Relaxed structures: P63/mmc Zn(0001) on R-3m Sr3P2O8(0001)

4 cells of Zn(0001) on 1 of Sr3P2O8(0001), with [2-1-10] along [1-210]; the film is strained by +2.1% and +2.1% in the plane and −4.6% along its normal. The learned potential PET-MAD placed the film on the substrate, for up to three pairs of terminations. DFT then relaxed up to 6 Å on each side of the interface, with the rest of the substrate held and the rest of the film rigid, and the same atoms of each slab alone.

The interface (O24P6Sr9Zn20), relaxed in r2SCAN+rVV10:
59
Lattice="5.3633 0 0 -2.6816 4.6447 0 0 0 43.2" pbc="T T F"
Sr -2.68 4.644 6.711
O 2.671 0.104 7.074
O 1.434 2.281 7.083
O 3.938 2.265 7.085
P 2.681 1.547 7.617
Sr 0.002 3.102 9.024
O 2.68 4.639 9.019
O 2.679 1.536 9.159
P 2.681 4.644 10.552
O 0.002 1.458 11.059
O -1.422 3.913 11.063
O 1.417 3.918 11.063
Sr 2.682 1.548 11.585
Sr 0 3.096 13.138
O 1.258 0.726 13.677
O 4.105 0.726 13.677
O 2.682 3.192 13.677
P 0 0 14.204
O 0 3.096 15.572
O 0 0 15.732
Sr 2.682 1.548 15.652
P 0 3.096 17.101
O -1.258 2.37 17.627
O 1.258 2.37 17.627
O 0 4.549 17.627
Sr 0 0 18.166
Sr 2.682 1.548 19.719
O -1.261 3.825 20.201
O 1.263 3.825 20.202
O 0.001 1.636 20.311
P 0 3.117 20.744
O 2.681 1.791 22.193
O -0.001 3.243 22.269
Sr 2.685 4.499 22.269
P 2.684 1.529 23.711
O 1.424 0.766 24.144
O 3.941 0.762 24.139
O 2.687 2.908 24.452
Sr 0.003 3.045 24.594
Zn 2.691 2.969 26.859
Zn 4.038 0.642 27.314
Zn 1.345 0.639 27.358
Zn 0.015 2.97 27.663
Zn 2.679 1.46 29.676
Zn -0.009 1.416 29.759
Zn -1.365 3.765 29.764
Zn 1.351 3.777 29.781
Zn 1.345 0.661 32.047
Zn 4.026 0.661 32.047
Zn 0.004 2.984 32.047
Zn 2.686 2.984 32.047
Zn 0.002 1.436 34.27
Zn 2.684 1.436 34.27
Zn -1.339 3.758 34.27
Zn 1.343 3.758 34.27
Zn 1.341 0.664 36.583
Zn 4.022 0.664 36.583
Zn 0 2.987 36.583
Zn 2.681 2.987 36.583

The strained slab of P63/mmc Zn(0001) alone (Zn20), relaxed in r2SCAN+rVV10:
20
Lattice="5.3633 0 0 -2.6816 4.6447 0 0 0 22.4" pbc="T T F"
Zn 1.355 0.665 6.57
Zn 4.037 0.665 6.57
Zn 0.014 2.987 6.57
Zn 2.696 2.987 6.57
Zn 0.004 1.445 8.912
Zn 2.686 1.445 8.912
Zn -1.337 3.767 8.912
Zn 1.345 3.767 8.912
Zn 1.353 0.666 11.199
Zn 4.035 0.666 11.199
Zn 0.012 2.989 11.199
Zn 2.694 2.989 11.199
Zn 0.01 1.441 13.423
Zn 2.692 1.441 13.423
Zn -1.33 3.763 13.423
Zn 1.351 3.763 13.423
Zn 1.349 0.669 15.736
Zn 4.03 0.669 15.736
Zn 0.008 2.992 15.736
Zn 2.69 2.992 15.736
